Relaxed structures from a DFT study of these cases:
- the reaction [C4H9S]* + Mo(MeCp)(CO)2(NO) → [C4H9S]Mo(MeCp)(CO)(NO)* + CO (Mo(MeCp)(CO)2(NO) = dicarbonyl(methylcyclopentadienyl)(nitrosyl)molybdenum) at a full inhibitor layer of butanethiol (bound by BuSH → C4H9S* + ½ H2; 5.6 per nm²) on bare TiN(100)
- the reaction Mo(MeCp)(CO)2(NO) → O* + C8H7MoNO2* (Mo(MeCp)(CO)2(NO) = dicarbonyl(methylcyclopentadienyl)(nitrosyl)molybdenum) at a full inhibitor layer of butanethiol (bound by BuSH → C4H9S* + ½ H2; 5.6 per nm²) on bare TiN(100)
- dicarbonyl(methylcyclopentadienyl)(nitrosyl)molybdenum adsorbed on a full inhibitor layer of butanethiol (bound by BuSH → C4H9S* + ½ H2; 5.6 per nm²), less one molecule per cell, on bare TiN(100)
- the reaction Mo(MeCp)(CO)2(NO) → O* + C8H7MoNO2* (Mo(MeCp)(CO)2(NO) = dicarbonyl(methylcyclopentadienyl)(nitrosyl)molybdenum) at a full inhibitor layer of butanethiol (bound by BuSH → C4H9S* + ½ H2; 5.6 per nm²), less one molecule per cell, on bare TiN(100)
- the reaction [C4H9S]* + Mo(MeCp)(CO)2(NO) → [C4H9S]Mo(MeCp)(CO)(NO)* + CO (Mo(MeCp)(CO)2(NO) = dicarbonyl(methylcyclopentadienyl)(nitrosyl)molybdenum) at a full inhibitor layer of butanethiol (bound by BuSH → C4H9S* + ½ H2; 5.6 per nm²), less one molecule per cell, on bare TiN(100)

They can include metastable forms and reference structures, such as a clean host or a free molecule. Learned potentials proposed many of the starting structures, and made any amorphous part.

A slab (C36H81N80S9Ti80), relaxed in r2SCAN+rVV10 with the first 80 atoms held:
286
Lattice="13.3585 0 0 0 13.3585 0 0 0 27.5" pbc="T T F"
N 0 0 6
N 6.679 0 6
Ti 4.676 0.668 6
Ti 11.355 0.668 6
N 2.672 1.336 6
N 9.351 1.336 6
Ti 0.668 2.004 6
Ti 7.347 2.004 6
N 5.343 2.672 6
N 12.023 2.672 6
Ti 3.34 3.34 6
Ti 10.019 3.34 6
N 1.336 4.008 6
N 8.015 4.008 6
Ti 6.011 4.676 6
Ti 12.691 4.676 6
N 4.008 5.343 6
N 10.687 5.343 6
Ti 2.004 6.011 6
Ti 8.683 6.011 6
N 0 6.679 6
N 6.679 6.679 6
Ti 4.676 7.347 6
Ti 11.355 7.347 6
N 2.672 8.015 6
N 9.351 8.015 6
Ti 0.668 8.683 6
Ti 7.347 8.683 6
N 5.343 9.351 6
N 12.023 9.351 6
Ti 3.34 10.019 6
Ti 10.019 10.019 6
N 1.336 10.687 6
N 8.015 10.687 6
Ti 6.011 11.355 6
Ti 12.691 11.355 6
N 4.008 12.023 6
N 10.687 12.023 6
Ti 2.004 12.691 6
Ti 8.683 12.691 6
Ti 0 0 8.112
Ti 6.679 0 8.112
N 4.676 0.668 8.112
N 11.355 0.668 8.112
Ti 2.672 1.336 8.112
Ti 9.351 1.336 8.112
N 0.668 2.004 8.112
N 7.347 2.004 8.112
Ti 5.343 2.672 8.112
Ti 12.023 2.672 8.112
N 3.34 3.34 8.112
N 10.019 3.34 8.112
Ti 1.336 4.008 8.112
Ti 8.015 4.008 8.112
N 6.011 4.676 8.112
N 12.691 4.676 8.112
Ti 4.008 5.343 8.112
Ti 10.687 5.343 8.112
N 2.004 6.011 8.112
N 8.683 6.011 8.112
Ti 0 6.679 8.112
Ti 6.679 6.679 8.112
N 4.676 7.347 8.112
N 11.355 7.347 8.112
Ti 2.672 8.015 8.112
Ti 9.351 8.015 8.112
N 0.668 8.683 8.112
N 7.347 8.683 8.112
Ti 5.343 9.351 8.112
Ti 12.023 9.351 8.112
N 3.34 10.019 8.112
N 10.019 10.019 8.112
Ti 1.336 10.687 8.112
Ti 8.015 10.687 8.112
N 6.011 11.355 8.112
N 12.691 11.355 8.112
Ti 4.008 12.023 8.112
Ti 10.687 12.023 8.112
N 2.004 12.691 8.112
N 8.683 12.691 8.112
Ti 4.693 0.655 10.208
Ti 11.374 0.672 10.221
N 2.678 1.335 10.231
Ti 0.654 1.995 10.207
Ti 7.365 2.024 10.242
Ti 10.023 3.321 10.243
Ti 5.999 4.663 10.238
Ti 12.7 4.685 10.221
N 10.681 5.347 10.239
Ti 1.982 6.002 10.236
Ti 8.664 6.025 10.211
Ti 4.684 7.335 10.238
Ti 11.337 7.372 10.22
Ti 0.678 8.688 10.225
Ti 7.329 8.68 10.235
Ti 3.331 10 10.229
Ti 10.024 10.035 10.224
Ti 12.677 11.345 10.232
Ti 6.026 11.357 10.222
Ti 2.017 12.666 10.205
Ti 8.675 12.702 10.244
N 6.685 0.013 10.27
N 9.361 1.332 10.28
N 5.344 2.667 10.269
N 12.027 2.679 10.264
Ti 3.34 3.36 10.254
N 1.329 3.999 10.274
N 8.018 4.015 10.277
N 3.995 5.345 10.277
N 6.673 6.67 10.274
N 13.344 6.69 10.264
N 2.673 7.997 10.273
N 9.337 8.034 10.262
N 5.335 9.353 10.268
N 12.025 9.35 10.267
N 1.33 10.685 10.263
N 8.018 10.686 10.267
N 4.017 12.004 10.254
N 10.683 12.037 10.271
N 0.011 13.341 10.262
N 4.619 0.617 12.232
Ti 2.696 1.333 12.215
N 0.716 1.932 12.233
Ti 10.678 5.351 12.22
N 8.725 6.058 12.239
N 2.077 12.698 12.233
N 11.446 0.694 12.254
N 7.418 2.036 12.314
N 5.948 4.643 12.308
N 12.649 4.744 12.292
N 1.91 5.978 12.296
N 11.273 7.342 12.273
N 4.724 7.375 12.273
N 0.722 8.708 12.268
N 7.277 8.655 12.292
N 3.273 9.978 12.287
N 10.074 10.059 12.26
N 12.63 11.327 12.295
N 6.066 11.387 12.261
N 8.619 12.67 12.297
Ti 6.657 0.043 12.363
Ti 9.386 1.34 12.394
Ti 5.364 2.673 12.381
Ti 12.069 2.661 12.376
N 3.329 3.329 12.434
N 10.039 3.347 12.418
Ti 1.275 4.001 12.367
Ti 8.026 4.027 12.396
Ti 3.981 5.33 12.396
Ti 6.695 6.645 12.378
Ti 13.326 6.715 12.371
Ti 2.682 7.976 12.362
Ti 9.324 8.069 12.363
Ti 12.042 9.33 12.372
Ti 5.334 9.369 12.377
Ti 1.332 10.707 12.374
Ti 8.017 10.689 12.374
Ti 4.026 11.975 12.351
Ti 10.68 12.058 12.378
Ti 0.037 13.312 12.369
S 10.249 0.159 14.518
S 13.353 2.97 14.522
S 7.7 5.405 14.549
S 3.634 6.622 14.535
S 12.911 8.059 14.545
S 8.875 9.543 14.514
S 4.896 10.782 14.521
S 0.942 12.138 14.507
S 5.919 1.504 14.55
H 3.526 1.747 14.686
H 11.451 4.359 15.013
H 8.015 12.76 15.043
H 4.024 0.08 15.066
H 1.497 5.675 15.111
H 2.717 9.92 15.129
H 12.098 11.374 15.142
C 4.258 1.135 15.234
H 6.724 8.661 15.178
H 5.572 4.537 15.264
H 10.631 8.054 15.251
H 11.337 6.455 15.471
C 12.342 4.057 15.576
C 2.448 5.794 15.641
C 11.518 7.522 15.598
C 8.931 12.934 15.619
C 7.666 8.87 15.696
C 3.666 10.068 15.658
C 13.049 11.51 15.668
C 6.53 4.713 15.763
H 2.836 4.791 15.848
H 12.91 4.961 15.811
H 4.035 9.078 15.939
H 8.07 7.912 16.035
H 0.028 10.521 15.991
H 9.247 11.966 16.013
H 6.919 3.739 16.07
H 8.352 1.525 16.315
H 12.553 0.073 16.489
H 6.957 10.726 16.513
H 2.197 2.377 16.627
H 11.406 2.404 16.57
H 5.939 6.587 16.627
H 3.001 11.886 16.589
C 8.672 0.567 16.742
C 4.152 1.484 16.713
H 1.706 7.5 16.708
C 11.916 3.334 16.846
H 2.171 0.656 16.889
H 4.651 2.44 16.901
C 2.262 6.582 16.93
C 7.443 9.813 16.87
C 3.469 10.942 16.888
C 12.887 12.452 16.85
C 6.353 5.63 16.962
H 10.108 4.458 17.126
C 11.767 7.851 17.064
H 12.179 8.863 17.146
H 6.718 13.139 17.132
C 2.7 1.571 17.174
H 4.689 0.733 17.301
H 9.606 0.755 17.284
H 3.244 6.894 17.303
H 8.413 10.117 17.282
H 4.448 11.196 17.312
H 0.506 12.608 17.32
H 12.808 3.044 17.415
H 7.334 5.845 17.405
H 10.934 11.757 17.43
H 12.529 7.176 17.471
H 1.642 9.999 17.53
H 4.46 4.817 17.573
H 9.814 8.564 17.563
H 5.623 8.911 17.578
C 7.611 0.053 17.707
C 11.001 4.197 17.707
H 0.574 5.448 17.654
H 9.97 6.825 17.673
H 11.508 5.142 17.932
C 10.487 7.766 17.89
C 11.913 11.921 17.895
C 5.44 5.018 18.02
C 1.55 5.786 18.02
C 6.611 9.172 17.974
C 2.619 10.259 17.955
H 2.12 4.874 18.232
H 3.088 9.308 18.234
H 12.254 10.939 18.243
H 7.968 12.487 18.174
H 6.894 1.998 18.325
H 5.839 4.045 18.326
H 7.077 8.225 18.27
C 2.585 1.803 18.673
H 11.463 0.501 18.753
C 7.251 1.07 18.779
H 10.054 2.589 18.805
H 6.003 11.024 18.936
H 1.953 12.072 18.944
H 1.542 1.889 18.987
H 3.101 2.721 18.969
C 10.595 3.516 19.005
H 4.867 6.883 18.974
H 0.798 7.506 19.11
C 11.777 12.866 19.081
H 3.037 0.981 19.234
C 5.275 5.906 19.246
C 6.46 10.066 19.197
C 2.434 11.123 19.194
C 1.372 6.595 19.299
H 6.465 0.699 19.442
H 8.119 1.315 19.397
C 10.745 7.885 19.385
H 11.473 3.264 19.607
H 9.947 4.155 19.609
H 11.253 8.825 19.62
H 7.435 10.282 19.644
H 12.734 12.98 19.598
H 6.238 6.08 19.734
H 2.34 6.896 19.705
H 11.38 7.07 19.74
H 3.398 11.355 19.654
H 11.045 12.506 19.806
H 1.817 10.624 19.945
H 4.605 5.454 19.98
H 9.815 7.858 19.956
H 5.839 9.596 19.962
H 0.849 6.022 20.068

A slab (C44H88MoN81O3S9Ti80), relaxed in r2SCAN+rVV10 with the first 80 atoms held:
306
Lattice="13.3585 0 0 0 13.3585 0 0 0 32.5" pbc="T T F"
N 0 0 6
N 6.679 0 6
Ti 4.676 0.668 6
Ti 11.355 0.668 6
N 2.672 1.336 6
N 9.351 1.336 6
Ti 0.668 2.004 6
Ti 7.347 2.004 6
N 5.343 2.672 6
N 12.023 2.672 6
Ti 3.34 3.34 6
Ti 10.019 3.34 6
N 1.336 4.008 6
N 8.015 4.008 6
Ti 6.011 4.676 6
Ti 12.691 4.676 6
N 4.008 5.343 6
N 10.687 5.343 6
Ti 2.004 6.011 6
Ti 8.683 6.011 6
N 0 6.679 6
N 6.679 6.679 6
Ti 4.676 7.347 6
Ti 11.355 7.347 6
N 2.672 8.015 6
N 9.351 8.015 6
Ti 0.668 8.683 6
Ti 7.347 8.683 6
N 5.343 9.351 6
N 12.023 9.351 6
Ti 3.34 10.019 6
Ti 10.019 10.019 6
N 1.336 10.687 6
N 8.015 10.687 6
Ti 6.011 11.355 6
Ti 12.691 11.355 6
N 4.008 12.023 6
N 10.687 12.023 6
Ti 2.004 12.691 6
Ti 8.683 12.691 6
Ti 0 0 8.112
Ti 6.679 0 8.112
N 4.676 0.668 8.112
N 11.355 0.668 8.112
Ti 2.672 1.336 8.112
Ti 9.351 1.336 8.112
N 0.668 2.004 8.112
N 7.347 2.004 8.112
Ti 5.343 2.672 8.112
Ti 12.023 2.672 8.112
N 3.34 3.34 8.112
N 10.019 3.34 8.112
Ti 1.336 4.008 8.112
Ti 8.015 4.008 8.112
N 6.011 4.676 8.112
N 12.691 4.676 8.112
Ti 4.008 5.343 8.112
Ti 10.687 5.343 8.112
N 2.004 6.011 8.112
N 8.683 6.011 8.112
Ti 0 6.679 8.112
Ti 6.679 6.679 8.112
N 4.676 7.347 8.112
N 11.355 7.347 8.112
Ti 2.672 8.015 8.112
Ti 9.351 8.015 8.112
N 0.668 8.683 8.112
N 7.347 8.683 8.112
Ti 5.343 9.351 8.112
Ti 12.023 9.351 8.112
N 3.34 10.019 8.112
N 10.019 10.019 8.112
Ti 1.336 10.687 8.112
Ti 8.015 10.687 8.112
N 6.011 11.355 8.112
N 12.691 11.355 8.112
Ti 4.008 12.023 8.112
Ti 10.687 12.023 8.112
N 2.004 12.691 8.112
N 8.683 12.691 8.112
Ti 4.683 0.656 10.214
Ti 11.369 0.659 10.213
N 2.676 1.339 10.239
Ti 0.661 2.01 10.19
Ti 7.369 2.018 10.225
Ti 3.346 3.363 10.233
Ti 6.005 4.669 10.241
Ti 12.688 4.724 10.24
N 10.687 5.349 10.248
Ti 1.957 6.011 10.248
Ti 8.704 6.024 10.235
N 13.346 6.687 10.219
Ti 4.67 7.341 10.226
Ti 7.328 8.676 10.236
Ti 3.309 10.008 10.24
Ti 10.048 10.02 10.236
Ti 12.686 11.343 10.229
Ti 6.022 11.357 10.214
Ti 2.005 12.675 10.198
Ti 8.674 12.684 10.235
N 6.683 0.01 10.261
N 9.367 1.338 10.273
N 5.344 2.666 10.266
N 12.023 2.686 10.269
Ti 10.025 3.362 10.271
N 1.333 4.005 10.271
N 8.019 4.02 10.274
N 3.991 5.349 10.279
N 6.678 6.672 10.267
Ti 11.369 7.336 10.276
N 2.66 8.006 10.276
N 9.351 8.027 10.284
Ti 0.644 8.655 10.263
N 12.025 9.346 10.266
N 5.328 9.358 10.269
N 1.323 10.676 10.285
N 8.024 10.676 10.267
N 4.011 12.007 10.254
N 10.682 12.029 10.265
N 0.005 13.349 10.251
Ti 2.676 1.343 12.239
N 0.678 1.953 12.186
N 7.425 2.032 12.242
N 4.713 7.375 12.24
N 6.072 11.387 12.238
N 2.065 12.702 12.198
N 4.616 0.628 12.273
N 11.432 0.692 12.257
Ti 12.061 2.678 12.303
N 5.928 4.638 12.277
N 12.676 4.67 12.279
N 1.954 5.963 12.27
N 8.711 6.058 12.264
N 11.326 7.385 12.34
N 7.257 8.649 12.277
N 0.706 8.691 12.321
N 3.26 9.987 12.306
N 10.079 10.058 12.284
N 12.652 11.374 12.264
N 8.621 12.662 12.293
Ti 6.672 0.022 12.35
Ti 9.392 1.327 12.365
Ti 5.343 2.653 12.363
N 3.348 3.341 12.392
N 10.024 3.314 12.41
Ti 1.335 3.987 12.416
Ti 8.005 4.029 12.37
Ti 3.982 5.358 12.385
Ti 6.67 6.66 12.373
Ti 2.669 8.007 12.382
Ti 9.321 8.051 12.398
Ti 5.323 9.384 12.362
Ti 1.31 10.727 12.416
Ti 8.027 10.674 12.367
Ti 4.017 12.008 12.358
Ti 10.687 12.06 12.381
Ti 0.022 13.342 12.379
Ti 10.677 5.351 12.474
Ti 12.026 9.346 12.491
Ti 13.355 6.622 12.876
N 10.593 5.408 14.436
S 10.319 0.037 14.541
S 6.283 1.535 14.46
S 7.417 5.396 14.522
O 0.11 6.285 14.473
S 8.789 9.417 14.502
S 4.893 10.975 14.494
S 1.055 12.489 14.5
S 0.79 2.8 14.569
S 3.69 6.962 14.552
S 12.827 9.243 14.737
H 6.484 8.863 15
H 5.158 4.71 15.071
H 2.677 10.32 15.228
H 8.874 2.53 15.305
H 4.406 0.34 15.416
H 8.166 12.695 15.416
C 6.118 4.721 15.599
C 7.428 8.821 15.554
H 12.354 11.978 15.649
C 5.035 1.177 15.73
H 1.668 6.382 15.704
C 3.658 10.418 15.703
H 4.399 2.064 15.812
H 6.389 3.681 15.792
H 7.62 7.774 15.779
H 9.464 11.579 15.813
C 9.198 12.637 15.777
H 11.486 2.236 15.881
C 2.711 6.443 16.01
H 3.972 9.419 16.002
C 0.029 12.142 15.958
H 0.907 4.678 16.059
Mo 10.326 4.991 16.112
H 11.09 8.323 16.069
C 9.378 2.878 16.194
C 0.804 3.608 16.192
C 11.724 9.206 16.189
H 11.061 10.075 16.185
H 3.068 5.441 16.26
H 0.423 11.195 16.322
C 10.751 2.724 16.505
H 7.067 10.686 16.544
H 13.165 3.436 16.593
H 3.098 12.287 16.6
H 5.482 6.445 16.71
H 12.932 0.737 16.759
C 7.354 9.665 16.818
C 6.033 5.52 16.892
C 11.983 5.725 16.89
C 3.602 11.361 16.9
H 1.963 1.978 17.021
H 2.802 3.511 17.003
H 2.301 8.29 17.009
H 6.176 13.259 17.036
C 5.734 0.903 17.057
C 9.477 6.515 17.067
C 0.101 13.184 17.063
H 1.144 0.113 17.237
H 8.798 0.851 17.197
H 6.576 1.599 17.166
C 1.824 3.051 17.18
H 7.039 5.83 17.187
C 2.877 7.381 17.201
H 4.624 11.637 17.185
C 9.351 13.271 17.157
H 10.401 0.174 17.322
C 8.768 3.573 17.275
H 3.924 7.687 17.292
H 8.352 9.725 17.263
H 7.726 3.821 17.359
H 13.253 8.318 17.414
H 5.378 9.086 17.419
O 12.85 6.118 17.53
C 12.533 9.135 17.477
H 13.12 10.046 17.586
C 10.955 3.276 17.807
H 4.36 4.554 17.846
O 9.009 7.301 17.768
H 1.899 10.417 17.817
C 6.381 9.111 17.851
C 5.416 4.744 18.05
H 5.879 3.752 18.121
H 6.647 8.076 18.075
C 2.907 10.735 18.102
H 3.973 0.369 18.167
C 4.804 1.072 18.246
H 4.36 2.067 18.19
H 7.823 12.13 18.151
H 11.875 12.215 18.165
H 11.899 3.329 18.327
C 9.741 3.776 18.3
H 9.42 11.434 18.281
C 8.875 12.384 18.298
H 3.442 9.822 18.368
C 12.874 12.623 18.36
H 1.387 6.509 18.483
C 2.442 6.766 18.53
C 1.351 3.311 18.611
H 1.09 4.367 18.714
H 2.978 5.825 18.682
H 11.085 8.06 18.658
C 11.668 8.98 18.722
H 0.127 11.773 18.677
H 0.422 2.75 18.755
H 10.938 9.798 18.761
H 6.045 10.948 18.962
C 6.36 9.917 19.142
H 2.303 12.563 19.12
H 12.144 1.104 19.249
H 5.164 6.48 19.321
C 2.837 11.633 19.329
C 5.578 5.473 19.375
C 12.81 0.273 19.496
C 5.512 0.906 19.581
H 3.265 3.461 19.635
C 9.513 4.386 19.641
H 8.896 5.283 19.583
H 6.636 5.571 19.634
H 7.353 9.951 19.599
H 0.44 0.686 19.709
H 8.544 0.666 19.672
H 6.298 1.659 19.698
H 2.556 1.849 19.673
C 2.322 2.915 19.713
C 2.674 7.676 19.731
H 2.058 8.574 19.671
H 3.837 11.896 19.682
C 9.056 13.059 19.65
H 5.988 13.284 19.663
H 3.716 7.999 19.799
H 5.67 9.486 19.872
H 10.112 13.243 19.857
H 13.163 8.097 20.012
C 12.494 8.96 20.001
H 10.459 4.654 20.115
H 13.112 9.858 20.089
H 5.081 4.95 20.195
H 2.318 11.132 20.151
H 8.999 3.679 20.299
H 4.821 1.014 20.42
H 12.441 13.171 20.415
H 8.654 12.45 20.463
H 1.898 3.126 20.698
H 2.424 7.164 20.663
H 11.86 8.904 20.888

A slab (C44H88MoN81O3S9Ti80), relaxed in r2SCAN+rVV10 with the first 80 atoms held:
306
Lattice="13.3585 0 0 0 13.3585 0 0 0 32.5" pbc="T T F"
N 0 0 6
N 6.679 0 6
Ti 4.676 0.668 6
Ti 11.355 0.668 6
N 2.672 1.336 6
N 9.351 1.336 6
Ti 0.668 2.004 6
Ti 7.347 2.004 6
N 5.343 2.672 6
N 12.023 2.672 6
Ti 3.34 3.34 6
Ti 10.019 3.34 6
N 1.336 4.008 6
N 8.015 4.008 6
Ti 6.011 4.676 6
Ti 12.691 4.676 6
N 4.008 5.343 6
N 10.687 5.343 6
Ti 2.004 6.011 6
Ti 8.683 6.011 6
N 0 6.679 6
N 6.679 6.679 6
Ti 4.676 7.347 6
Ti 11.355 7.347 6
N 2.672 8.015 6
N 9.351 8.015 6
Ti 0.668 8.683 6
Ti 7.347 8.683 6
N 5.343 9.351 6
N 12.023 9.351 6
Ti 3.34 10.019 6
Ti 10.019 10.019 6
N 1.336 10.687 6
N 8.015 10.687 6
Ti 6.011 11.355 6
Ti 12.691 11.355 6
N 4.008 12.023 6
N 10.687 12.023 6
Ti 2.004 12.691 6
Ti 8.683 12.691 6
Ti 0 0 8.112
Ti 6.679 0 8.112
N 4.676 0.668 8.112
N 11.355 0.668 8.112
Ti 2.672 1.336 8.112
Ti 9.351 1.336 8.112
N 0.668 2.004 8.112
N 7.347 2.004 8.112
Ti 5.343 2.672 8.112
Ti 12.023 2.672 8.112
N 3.34 3.34 8.112
N 10.019 3.34 8.112
Ti 1.336 4.008 8.112
Ti 8.015 4.008 8.112
N 6.011 4.676 8.112
N 12.691 4.676 8.112
Ti 4.008 5.343 8.112
Ti 10.687 5.343 8.112
N 2.004 6.011 8.112
N 8.683 6.011 8.112
Ti 0 6.679 8.112
Ti 6.679 6.679 8.112
N 4.676 7.347 8.112
N 11.355 7.347 8.112
Ti 2.672 8.015 8.112
Ti 9.351 8.015 8.112
N 0.668 8.683 8.112
N 7.347 8.683 8.112
Ti 5.343 9.351 8.112
Ti 12.023 9.351 8.112
N 3.34 10.019 8.112
N 10.019 10.019 8.112
Ti 1.336 10.687 8.112
Ti 8.015 10.687 8.112
N 6.011 11.355 8.112
N 12.691 11.355 8.112
Ti 4.008 12.023 8.112
Ti 10.687 12.023 8.112
N 2.004 12.691 8.112
N 8.683 12.691 8.112
Ti 4.682 0.656 10.213
Ti 11.37 0.661 10.213
N 2.676 1.34 10.237
Ti 0.661 2.009 10.19
Ti 7.37 2.018 10.226
Ti 3.345 3.364 10.232
Ti 6.006 4.671 10.239
Ti 12.687 4.724 10.241
Ti 1.957 6.012 10.248
Ti 8.705 6.025 10.239
N 13.346 6.687 10.22
Ti 4.671 7.341 10.227
Ti 7.329 8.676 10.238
Ti 3.311 10.007 10.239
Ti 10.047 10.017 10.235
Ti 12.686 11.34 10.231
Ti 6.022 11.357 10.213
Ti 2.006 12.675 10.197
Ti 8.672 12.686 10.235
N 6.682 0.011 10.261
N 9.367 1.337 10.27
N 5.343 2.668 10.262
N 12.024 2.687 10.27
Ti 10.025 3.362 10.272
N 1.332 4.005 10.271
N 8.019 4.021 10.275
N 10.687 5.35 10.252
N 3.99 5.35 10.279
N 6.679 6.672 10.269
Ti 11.368 7.336 10.279
N 2.66 8.006 10.275
N 9.351 8.026 10.288
Ti 0.644 8.655 10.261
N 12.024 9.345 10.266
N 5.329 9.358 10.269
N 1.324 10.676 10.282
N 8.023 10.677 10.265
N 4.011 12.008 10.253
N 10.682 12.029 10.266
N 0.006 13.347 10.251
Ti 2.675 1.342 12.237
N 0.679 1.952 12.184
N 7.425 2.032 12.243
N 4.713 7.376 12.241
N 6.07 11.389 12.236
N 2.064 12.703 12.199
Ti 6.669 0.028 12.347
N 4.614 0.628 12.267
N 11.439 0.689 12.25
Ti 12.067 2.675 12.306
N 5.929 4.641 12.278
N 12.675 4.669 12.28
N 1.952 5.964 12.272
N 8.712 6.058 12.271
N 0.709 8.694 12.32
N 7.259 8.65 12.283
N 3.263 9.987 12.305
N 10.079 10.057 12.28
N 12.653 11.37 12.267
N 8.618 12.659 12.288
Ti 9.395 1.332 12.372
Ti 5.336 2.662 12.358
N 3.346 3.342 12.393
N 10.023 3.31 12.404
Ti 1.335 3.987 12.415
Ti 8.001 4.027 12.373
Ti 3.982 5.361 12.386
Ti 6.672 6.66 12.375
N 11.323 7.379 12.352
Ti 2.668 8.007 12.382
Ti 9.32 8.059 12.4
Ti 5.322 9.384 12.361
Ti 1.315 10.726 12.403
Ti 8.021 10.679 12.364
Ti 4.017 12.009 12.358
Ti 10.686 12.056 12.369
Ti 0.024 13.337 12.381
Ti 10.675 5.343 12.476
Ti 12.029 9.343 12.499
Ti 13.35 6.623 12.877
S 6.238 1.576 14.448
S 10.279 0.11 14.508
N 10.587 5.311 14.457
S 7.418 5.403 14.532
O 0.087 6.281 14.475
S 8.787 9.482 14.511
S 4.899 10.988 14.494
S 1.058 12.468 14.505
S 0.779 2.79 14.567
S 3.682 6.969 14.554
S 12.812 9.233 14.744
H 6.486 8.939 15.031
H 5.163 4.703 15.093
H 2.697 10.318 15.253
H 8.486 12.067 15.327
H 4.33 0.417 15.391
H 8.79 2.422 15.516
C 6.123 4.737 15.621
C 7.434 8.888 15.575
C 4.976 1.239 15.711
H 1.652 6.392 15.699
C 3.683 10.423 15.718
H 12.376 11.96 15.702
C 9.021 12.936 15.717
H 8.299 0.389 15.812
H 4.36 2.139 15.798
H 6.406 3.705 15.838
H 7.622 7.839 15.792
C 2.695 6.455 16.009
H 11.208 8.071 16.034
H 4.009 9.427 16.014
C 0.059 12.121 15.985
H 11.397 2.077 16.087
H 0.869 4.668 16.054
Mo 10.315 4.879 16.125
H 10.898 9.796 16.117
C 0.783 3.597 16.191
C 11.689 9.045 16.166
H 3.05 5.454 16.264
H 0.455 11.169 16.338
C 9.309 2.786 16.392
H 13.147 3.406 16.594
H 7.045 10.738 16.581
H 3.133 12.293 16.62
C 10.684 2.617 16.694
H 5.494 6.492 16.686
H 12.987 0.713 16.806
C 7.368 9.724 16.846
C 6.028 5.563 16.896
C 11.969 5.656 16.863
C 3.634 11.365 16.916
C 5.68 0.94 17.029
H 1.968 1.993 17.035
H 2.786 3.537 16.995
C 9.477 6.451 16.994
H 2.293 8.313 16.989
H 6.103 13.29 16.991
H 6.537 1.618 17.132
H 10.089 11.625 17.056
C 9.67 12.638 17.066
C 0.174 13.164 17.088
H 1.221 0.101 17.21
C 1.815 3.066 17.181
H 7.033 5.862 17.202
C 2.854 7.398 17.197
H 4.658 11.637 17.196
H 10.514 13.319 17.216
H 3.903 7.692 17.304
H 8.373 9.812 17.275
C 8.736 3.575 17.426
H 7.703 3.863 17.502
O 12.828 6.124 17.461
H 13.28 8.423 17.486
H 5.419 9.084 17.474
C 12.44 9.123 17.489
O 9.026 7.287 17.644
H 12.868 10.118 17.596
H 4.323 4.644 17.839
H 1.926 10.439 17.846
C 10.925 3.26 17.946
C 6.427 9.142 17.893
C 5.379 4.818 18.057
H 6.727 8.115 18.113
C 2.945 10.738 18.12
H 7.822 12.183 18.073
H 3.938 0.425 18.178
C 4.782 1.115 18.24
H 4.354 2.118 18.205
H 5.822 3.82 18.154
C 8.707 12.802 18.236
H 8.356 0.482 18.253
H 12.025 12.161 18.262
H 11.88 3.326 18.446
C 9.733 3.835 18.414
H 1.333 6.532 18.444
H 3.468 9.814 18.369
C 13.013 12.603 18.413
C 2.384 6.796 18.521
C 1.341 3.339 18.609
H 10.645 9.49 18.616
H 1.057 4.391 18.694
H 2.921 5.86 18.7
H 11.189 7.832 18.681
C 11.542 8.864 18.695
H 0.306 11.779 18.716
H 0.426 2.761 18.765
H 6.067 10.975 18.998
C 6.401 9.95 19.181
H 2.388 12.565 19.168
H 12.246 1.068 19.297
H 5.14 6.585 19.289
C 5.533 5.57 19.371
C 2.909 11.624 19.357
C 12.945 0.263 19.538
C 5.526 0.924 19.553
H 6.342 1.648 19.646
H 3.255 3.549 19.623
H 8.908 5.43 19.599
H 6.588 5.653 19.646
H 1.96 8.617 19.625
H 7.398 10.004 19.629
H 9.705 11.425 19.587
C 9.335 12.455 19.578
H 5.97 13.286 19.618
H 0.564 0.713 19.728
H 2.58 1.926 19.7
C 2.324 2.987 19.716
C 9.543 4.55 19.709
C 2.57 7.717 19.72
H 3.919 11.868 19.695
H 3.61 8.039 19.83
H 10.181 13.11 19.796
H 5.726 9.511 19.919
C 12.248 9.132 20.018
H 10.499 4.871 20.124
H 13.108 8.469 20.139
H 12.611 10.161 20.073
H 5.012 5.074 20.193
H 2.396 11.124 20.182
H 4.865 1.053 20.413
H 9.064 3.894 20.442
H 8.615 12.556 20.392
H 12.608 13.159 20.469
H 2.281 7.215 20.646
H 1.898 3.211 20.697
H 11.58 8.969 20.867
